Relaxed structures from a DFT study of the aqueous cleavage of the Si-O bond of Si(OSiH3)2F-OSiH3 (a cluster model of SiO2) by OH⁻; 3 further explicit waters

They can include metastable forms and fragments. Learned potentials proposed many of the starting structures.

The reactants' complex (1 F, 16 H, 7 O and 4 Si atoms, charge -1, singlet), relaxed in B3LYP-D4 in a continuum of water:
28
pbc="F F F"
F -1.449 -3.03 -1.587
Si -1.088 -1.582 -0.975
O -0.798 -1.844 0.593
Si -1.388 -1.552 2.118
O -2.393 -0.682 -1.24
Si -3.168 0.777 -1.201
O 0.221 -1.118 -1.778
Si 1.166 0.11 -2.356
O -0.387 1.111 0.241
O 2.244 -1.696 1.085
O 3.405 2.685 0.563
O 1.853 0.847 1.552
H -1.613 -2.863 2.769
H -0.391 -0.779 2.885
H -2.664 -0.81 2.024
H -4.435 0.594 -1.946
H -2.352 1.816 -1.866
H -3.47 1.165 0.193
H 0.333 1.27 -2.741
H 2.184 0.497 -1.362
H 1.842 -0.426 -3.563
H -0.367 2.012 -0.11
H 1.366 -2.004 0.814
H 2.102 -0.709 1.283
H 2.817 1.957 0.968
H 4.245 2.246 0.366
H 0.476 1.023 0.772
H 1.712 0.986 2.499

The products' complex (1 F, 16 H, 7 O and 4 Si atoms, charge -1, singlet), relaxed in B3LYP-D4 in a continuum of water:
28
pbc="F F F"
F 2.016 2.395 0.658
Si 1.055 1.097 0.517
O 0.065 1.152 1.814
Si -0.115 0.681 3.384
O 2.071 -0.167 0.707
Si 2.261 -1.793 0.526
O -1.78 -0.463 -0.918
Si -2.569 -0.784 0.493
O 1.456 -0.024 -2.967
O -0.901 3.308 -1.847
O 0.271 1.11 -0.852
O -0.267 -2.209 -2.547
H 0.6 1.628 4.273
H 0.438 -0.682 3.57
H -1.559 0.689 3.705
H 0.956 -2.479 0.675
H 3.196 -2.261 1.575
H 2.828 -2.086 -0.811
H -3.678 -1.711 0.164
H -3.123 0.452 1.103
H -1.675 -1.434 1.487
H 1.222 0.496 -3.749
H -1.844 3.198 -1.657
H -0.472 2.497 -1.463
H -0.992 0.179 -0.897
H 1.033 0.456 -2.2
H -0.883 -1.728 -1.957
H 0.388 -1.516 -2.785

An intermediate (1 F, 16 H, 7 O and 4 Si atoms, charge -1, singlet), relaxed in B3LYP-D4 in a continuum of water:
28
pbc="F F F"
F 1.605 0.295 1.326
Si 0.677 0.028 -0.13
O 1.888 0.756 -1.025
Si 3.311 1.491 -0.657
O -0.557 0.971 0.48
Si -0.748 1.818 1.875
O -0.241 -0.305 -1.595
Si 0.109 0.053 -3.154
O 0.723 -1.615 0.259
O -0.469 -2.163 2.672
O -2.803 -0.958 -0.979
O -3.026 -1.328 1.79
H 3.888 1.97 -1.938
H 4.273 0.552 -0.03
H 3.113 2.658 0.237
H -0.678 0.953 3.078
H -2.096 2.437 1.821
H 0.259 2.901 1.999
H -1.026 -0.447 -3.975
H 1.345 -0.617 -3.633
H 0.235 1.513 -3.398
H -0.154 -1.487 3.292
H 0.273 -2.159 -0.404
H 0.028 -1.984 1.837
H -1.871 -0.732 -1.227
H -2.996 -1.781 -1.452
H -2.143 -1.617 2.108
H -2.917 -1.204 0.821
